Relaxed structures from a DFT study of these cases:
- pseudomorphic Ir on Ag(110)
- Ir (Fm-3m)

They can include metastable forms and reference structures, such as a clean host or a free molecule. Learned potentials proposed many of the starting structures, and made any amorphous part.

Whole layers (Ag11Ir, net moment 0.5 μB), relaxed in PBEsol with the first 3 atoms held:
12
Lattice="2.8668 0 0 0 4.0542 0 0 0 36.1965" pbc="T T F"
Ag 0 0 1.989
Ag 1.433 2.027 3.422
Ag 0 0 4.856
Ag 1.433 2.027 6.289
Ag 0 0 7.718
Ag 1.433 2.027 9.156
Ag 0 0 10.583
Ag 1.433 2.027 12.022
Ag 0 0 13.456
Ag 1.433 2.027 14.835
Ag 0 0 16.496
Ir 1.433 2.027 17.505

Whole layers (Ag11Ir, net moment 0.6 μB), relaxed in rev-vdW-DF2 with the first 3 atoms held:
12
Lattice="2.9051 0 0 0 4.1085 0 0 0 36.6814" pbc="T T F"
Ag 0 0 2.015
Ag 1.453 2.054 3.468
Ag 0 0 4.921
Ag 1.453 2.054 6.374
Ag 0 0 7.822
Ag 1.453 2.054 9.281
Ag 0 0 10.727
Ag 1.453 2.054 12.186
Ag 0 0 13.639
Ag 1.453 2.054 15.036
Ag 0 0 16.727
Ir 1.453 2.054 17.731

Whole layers (Ag11Ir, net moment 1 μB), relaxed in RPBE with the first 3 atoms held:
12
Lattice="2.9775 0 0 0 4.2109 0 0 0 37.5954" pbc="T T F"
Ag 0 0 2.066
Ag 1.489 2.105 3.554
Ag 0 0 5.043
Ag 1.489 2.105 6.534
Ag 0 0 8.015
Ag 1.489 2.105 9.513
Ag 0 0 10.99
Ag 1.489 2.105 12.494
Ag 0 0 13.97
Ag 1.488 2.105 15.41
Ag 2.975 0 17.219
Ir 1.486 2.105 18.132

Whole layers (Ag11Ir, net moment 1.3 μB), relaxed in r2SCAN+rVV10 with the first 3 atoms held:
12
Lattice="2.8829 0 0 0 4.077 0 0 0 36.4" pbc="T T F"
Ag 0 0 2
Ag 1.441 2.038 3.441
Ag 0 0 4.883
Ag 1.44 2.038 6.328
Ag 2.881 0 7.766
Ag 1.438 2.038 9.214
Ag 2.879 0 10.651
Ag 1.436 2.038 12.099
Ag 2.877 0 13.543
Ag 1.435 2.038 14.932
Ag 2.875 0 16.581
Ir 1.433 2.038 17.632

Whole layers (Ag11Ir2), relaxed in PBEsol with the first 3 atoms held:
13
Lattice="2.8668 0 0 0 4.0542 0 0 0 36.1965" pbc="T T F"
Ag 0 0 1.989
Ag 1.433 2.027 3.422
Ag 0 0 4.856
Ag 1.433 2.027 6.288
Ag 2.865 0 7.725
Ag 1.431 2.027 9.156
Ag 2.864 0 10.594
Ag 1.43 2.027 12.03
Ag 2.863 0 13.449
Ag 1.428 2.027 14.92
Ag 2.862 0 16.229
Ir 1.419 2.027 18.045
Ir 2.851 0 18.858

Whole layers (Ag11Ir2), relaxed in rev-vdW-DF2 with the first 3 atoms held:
13
Lattice="2.9051 0 0 0 4.1085 0 0 0 36.6814" pbc="T T F"
Ag 0 0 2.015
Ag 1.453 2.054 3.468
Ag 0 0 4.921
Ag 1.454 2.054 6.374
Ag 0.002 0 7.831
Ag 1.455 2.054 9.283
Ag 0.004 0 10.742
Ag 1.457 2.054 12.199
Ag 0.005 0 13.637
Ag 1.459 2.054 15.131
Ag 0.006 0 16.451
Ir 1.478 2.054 18.303
Ir 0.028 0 19.107

Whole layers (Ag11Ir2), relaxed in RPBE with the first 3 atoms held:
13
Lattice="2.9775 0 0 0 4.2109 0 0 0 37.5954" pbc="T T F"
Ag 0 0 2.066
Ag 1.489 2.105 3.554
Ag 0 0 5.043
Ag 1.488 2.105 6.532
Ag 2.975 0 8.027
Ag 1.485 2.105 9.515
Ag 2.973 0 11.013
Ag 1.482 2.105 12.503
Ag 2.971 0 13.986
Ag 1.486 2.105 15.515
Ag 2.941 0 16.872
Ir 2.432 2.105 18.766
Ir 1.081 0 19.428

Whole layers (Ag11Ir2), relaxed in r2SCAN+rVV10 with the first 3 atoms held:
13
Lattice="2.8829 0 0 0 4.077 0 0 0 36.4" pbc="T T F"
Ag 0 0 2
Ag 1.441 2.038 3.441
Ag 0 0 4.883
Ag 1.441 2.038 6.325
Ag 0 0 7.768
Ag 1.441 2.038 9.209
Ag 0 0 10.655
Ag 1.441 2.038 12.093
Ag 0 0 13.537
Ag 1.441 2.038 14.973
Ag 0 0 16.39
Ir 1.441 2.038 17.851
Ir 1.441 0 19.023

Whole layers (Ag11Ir2), relaxed in r2SCAN+rVV10 with the first 3 atoms held:
13
Lattice="2.8829 0 0 0 4.077 0 0 0 36.4" pbc="T T F"
Ag 0 0 2
Ag 1.441 2.038 3.441
Ag 0 0 4.883
Ag 1.441 2.038 6.327
Ag 0 0 7.774
Ag 1.441 2.038 9.214
Ag 0 0 10.665
Ag 1.441 2.038 12.106
Ag 0 0 13.545
Ag 1.441 2.038 15.021
Ag 0 0 16.351
Ir 0 2.038 18.22
Ir 1.441 0 18.903

Whole layers (Ag11Ir2, net moment 0.3 μB), relaxed in r2SCAN+rVV10 with the first 3 atoms held:
13
Lattice="2.8829 0 0 0 4.077 0 0 0 36.4" pbc="T T F"
Ag 0 0 2
Ag 1.441 2.038 3.441
Ag 0 0 4.883
Ag 1.441 2.038 6.325
Ag 0 0 7.769
Ag 1.441 2.038 9.209
Ag 0 0 10.654
Ag 1.441 2.038 12.097
Ag 0 0 13.52
Ag 1.441 2.038 15.024
Ag 0 0 16.3
Ir 0 2.038 18.158
Ir 0 0 19.257

Whole layers (Ag11Ir2), relaxed in r2SCAN+rVV10 with the first 3 atoms held:
13
Lattice="2.8829 0 0 0 4.077 0 0 0 36.4" pbc="T T F"
Ag 0 0 2
Ag 1.441 2.038 3.441
Ag 0 0 4.883
Ag 1.442 2.038 6.326
Ag 0.001 0 7.773
Ag 1.442 2.038 9.213
Ag 0.002 4.076 10.661
Ag 1.443 2.038 12.106
Ag 0.002 4.076 13.534
Ag 1.444 2.038 15.017
Ag 0.003 4.076 16.326
Ir 1.446 2.038 18.182
Ir 0.005 0 18.975

Whole layers (Ag11Ir3), relaxed in PBEsol with the first 3 atoms held:
14
Lattice="2.8668 0 0 0 4.0542 0 0 0 36.1965" pbc="T T F"
Ag 0 0 1.989
Ag 1.433 2.027 3.422
Ag 0 0 4.856
Ag 1.433 2.027 6.288
Ag 2.865 0 7.724
Ag 1.431 2.027 9.156
Ag 2.864 0 10.588
Ag 1.429 2.027 12.034
Ag 2.862 0 13.442
Ag 1.428 2.027 14.929
Ag 2.861 0 16.251
Ir 1.426 2.027 17.873
Ir 2.859 0 18.925
Ir 2.858 2.027 20.256

Whole layers (Ag11Ir3), relaxed in rev-vdW-DF2 with the first 3 atoms held:
14
Lattice="2.9051 0 0 0 4.1085 0 0 0 36.6814" pbc="T T F"
Ag 0 0 2.016
Ag 1.453 2.054 3.468
Ag 0 0 4.921
Ag 1.452 2.054 6.373
Ag 2.903 0 7.829
Ag 1.45 2.054 9.282
Ag 2.902 0 10.733
Ag 1.448 2.054 12.2
Ag 2.901 0 13.625
Ag 1.447 2.054 15.138
Ag 2.899 0 16.464
Ir 1.444 2.054 18.119
Ir 2.896 0 19.162
Ir 2.896 2.054 20.495

Whole layers (Ag11Ir3), relaxed in RPBE with the first 3 atoms held:
14
Lattice="2.9775 0 0 0 4.2109 0 0 0 37.5954" pbc="T T F"
Ag 0 0 2.066
Ag 1.489 2.105 3.554
Ag 0 0 5.043
Ag 1.491 2.105 6.532
Ag 0.005 0 8.024
Ag 1.496 2.105 9.514
Ag 0.009 0 11.002
Ag 1.5 2.105 12.507
Ag 0.013 0 13.966
Ag 1.504 2.105 15.531
Ag 0.015 0 16.864
Ir 1.506 2.105 18.599
Ir 0.017 0 19.583
Ir 0.018 2.105 20.894

Whole layers (Ag11Ir3), relaxed in r2SCAN+rVV10 with the first 3 atoms held:
14
Lattice="2.8829 0 0 0 4.077 0 0 0 36.4" pbc="T T F"
Ag 0 0 2
Ag 1.441 2.038 3.441
Ag 0 0 4.883
Ag 1.441 2.038 6.326
Ag 2.881 0 7.771
Ag 1.439 2.038 9.213
Ag 2.88 0 10.653
Ag 1.437 2.038 12.109
Ag 2.878 0 13.523
Ag 1.436 2.038 15.023
Ag 2.878 0 16.34
Ir 1.435 2.038 17.987
Ir 2.877 0 19.027
Ir 2.877 2.038 20.351

Whole layers (Ag11Ir3), relaxed in r2SCAN+rVV10 with the first 3 atoms held:
14
Lattice="2.8829 0 0 0 4.077 0 0 0 36.4" pbc="T T F"
Ag 0 0 2
Ag 1.441 2.038 3.441
Ag 0 0 4.883
Ag 1.441 2.038 6.327
Ag 2.882 0 7.766
Ag 1.44 2.038 9.209
Ag 2.881 0 10.648
Ag 1.44 2.038 12.094
Ag 2.881 0 13.53
Ag 1.439 2.038 14.962
Ag 2.881 0 16.428
Ir 1.44 2.038 17.752
Ir 1.44 0 19.347
Ir 2.881 2.038 19.921

Whole layers (Ag11Ir3, net moment 2.2 μB), relaxed in r2SCAN+rVV10 with the first 3 atoms held:
14
Lattice="2.8829 0 0 0 4.077 0 0 0 36.4" pbc="T T F"
Ag 0 0 2
Ag 1.441 2.038 3.441
Ag 0 0 4.883
Ag 1.441 2.038 6.325
Ag 0 0 7.764
Ag 1.441 2.038 9.209
Ag 0 0 10.646
Ag 1.441 2.038 12.094
Ag 0 0 13.527
Ag 1.441 2.038 14.96
Ag 0 0 16.41
Ir 1.441 2.038 17.747
Ir 1.441 0 19.187
Ir 1.441 2.038 20.545

Whole layers (Ag11Ir3, net moment 1.2 μB), relaxed in r2SCAN+rVV10 with the first 3 atoms held:
14
Lattice="2.8829 0 0 0 4.077 0 0 0 36.4" pbc="T T F"
Ag 0 0 2
Ag 1.441 2.038 3.441
Ag 0 0 4.883
Ag 1.441 2.038 6.326
Ag 0 0 7.776
Ag 1.441 2.038 9.216
Ag 0 0 10.662
Ag 1.441 2.038 12.114
Ag 0 0 13.53
Ag 1.441 2.038 15.047
Ag 0 0 16.327
Ir 0 2.038 18.12
Ir 1.441 0 18.948
Ir 1.441 2.038 20.351

Whole layers (Ag11Ir3, net moment 1.7 μB), relaxed in r2SCAN+rVV10 with the first 3 atoms held:
14
Lattice="2.8829 0 0 0 4.077 0 0 0 36.4" pbc="T T F"
Ag 0 0 2
Ag 1.441 2.038 3.441
Ag 0 0 4.883
Ag 1.441 2.038 6.325
Ag 2.882 0 7.768
Ag 1.44 2.038 9.207
Ag 2.881 0 10.65
Ag 1.439 2.038 12.093
Ag 2.88 0 13.529
Ag 1.438 2.038 14.972
Ag 2.879 0 16.401
Ir 1.437 2.038 17.804
Ir 2.879 0 19.231
Ir 1.437 2.038 20.25

Whole layers (Ag11Ir3), relaxed in r2SCAN+rVV10 with the first 3 atoms held:
14
Lattice="2.8829 0 0 0 4.077 0 0 0 36.4" pbc="T T F"
Ag 0 0 2
Ag 1.441 2.038 3.441
Ag 0 0 4.883
Ag 1.441 2.038 6.325
Ag 0 0 7.765
Ag 1.441 2.038 9.207
Ag 0 0 10.642
Ag 1.441 2.038 12.099
Ag 0 0 13.493
Ag 1.441 2.038 15.051
Ag 0 0 16.27
Ir 0 2.038 17.937
Ir 0 0 19.504
Ir 1.441 2.038 20.073

Whole layers (Ag11Ir3, net moment 1.8 μB), relaxed in r2SCAN+rVV10 with the first 3 atoms held:
14
Lattice="2.8829 0 0 0 4.077 0 0 0 36.4" pbc="T T F"
Ag 0 0 2
Ag 1.441 2.038 3.441
Ag 0 0 4.883
Ag 1.441 2.038 6.323
Ag 0 0 7.765
Ag 1.441 2.038 9.208
Ag 0 0 10.643
Ag 1.441 2.038 12.102
Ag 0 0 13.493
Ag 1.441 2.038 15.048
Ag 0 0 16.26
Ir 0 2.038 17.972
Ir 0 0 19.354
Ir 0 2.038 20.67

Whole layers (Ag11Ir3), relaxed in PBEsol with the first 3 atoms held:
14
Lattice="2.8668 0 0 0 4.0542 0 0 0 36.1965" pbc="T T F"
Ag 0 0 1.989
Ag 1.433 2.027 3.422
Ag 0 0 4.856
Ag 1.433 2.027 6.289
Ag 0 0 7.72
Ag 1.433 2.027 9.153
Ag 0 0 10.585
Ag 1.433 2.027 12.02
Ag 0 0 13.451
Ag 1.433 2.027 14.873
Ag 2.866 0 16.338
Ir 1.433 2.027 17.646
Ir 1.433 0 19.245
Ir 2.866 2.027 19.837

Whole layers (Ag11Ir3), relaxed in rev-vdW-DF2 with the first 3 atoms held:
14
Lattice="2.9051 0 0 0 4.1085 0 0 0 36.6814" pbc="T T F"
Ag 0 0 2.015
Ag 1.453 2.054 3.468
Ag 0 0 4.921
Ag 1.453 2.054 6.375
Ag 0 0 7.825
Ag 1.452 2.054 9.28
Ag 2.905 0 10.73
Ag 1.452 2.054 12.186
Ag 2.905 0 13.635
Ag 1.452 2.054 15.078
Ag 2.904 0 16.56
Ir 1.452 2.054 17.876
Ir 1.452 0 19.478
Ir 2.904 2.054 20.065

Whole layers (Ag11Ir3), relaxed in RPBE with the first 3 atoms held:
14
Lattice="2.9775 0 0 0 4.2109 0 0 0 37.5954" pbc="T T F"
Ag 0 0 2.066
Ag 1.489 2.105 3.554
Ag 0 0 5.043
Ag 1.489 2.105 6.534
Ag 0.001 0 8.018
Ag 1.49 2.105 9.511
Ag 0.001 0 10.994
Ag 1.49 2.105 12.492
Ag 0.002 0 13.97
Ag 1.49 2.105 15.455
Ag 0.002 0 16.981
Ir 1.491 2.105 18.288
Ir 1.491 0 19.874
Ir 0.002 2.105 20.423

Whole layers (Ag11Ir, net moment 0.7 μB), relaxed in r2SCAN+rVV10 with the first 3 atoms held:
12
Lattice="2.8829 0 0 0 4.077 0 0 0 36.4" pbc="T T F"
Ag 0 0 2
Ag 1.441 2.038 3.441
Ag 0 0 4.883
Ag 1.441 2.038 6.323
Ag 0 0 7.775
Ag 1.441 2.038 9.211
Ag 0 0 10.665
Ag 1.441 2.038 12.095
Ag 0 0 13.548
Ag 1.441 2.038 14.959
Ir 0 0 16.387
Ag 1.441 2.038 17.681

Whole layers (Ag11Ir), relaxed in PBEsol with the first 3 atoms held:
12
Lattice="2.8668 0 0 0 4.0542 0 0 0 36.1965" pbc="T T F"
Ag 0 0 1.989
Ag 1.433 2.027 3.422
Ag 0 0 4.856
Ag 1.433 2.027 6.285
Ag 0 0 7.726
Ag 1.433 2.027 9.153
Ag 0 0 10.597
Ag 1.433 2.027 12.017
Ag 0 0 13.462
Ag 1.433 2.027 14.863
Ir 0 0 16.295
Ag 1.433 2.027 17.562

Whole layers (Ag11Ir, net moment 0.1 μB), relaxed in rev-vdW-DF2 with the first 3 atoms held:
12
Lattice="2.9051 0 0 0 4.1085 0 0 0 36.6814" pbc="T T F"
Ag 0 0 2.015
Ag 1.453 2.054 3.468
Ag 0 0 4.921
Ag 1.453 2.054 6.371
Ag 0 0 7.833
Ag 1.453 2.054 9.28
Ag 0 0 10.746
Ag 1.453 2.054 12.186
Ag 0 0 13.651
Ag 1.453 2.054 15.069
Ir 0 0 16.506
Ag 1.453 2.054 17.803

Whole layers (Ag11Ir, net moment 0.6 μB), relaxed in RPBE with the first 3 atoms held:
12
Lattice="2.9775 0 0 0 4.2109 0 0 0 37.5954" pbc="T T F"
Ag 0 0 2.066
Ag 1.489 2.105 3.554
Ag 0 0 5.043
Ag 1.489 2.105 6.53
Ag 0 0 8.03
Ag 1.489 2.105 9.512
Ag 0 0 11.018
Ag 1.489 2.105 12.491
Ag 0 0 14
Ag 1.489 2.105 15.444
Ir 0 0 16.885
Ag 1.489 2.105 18.205
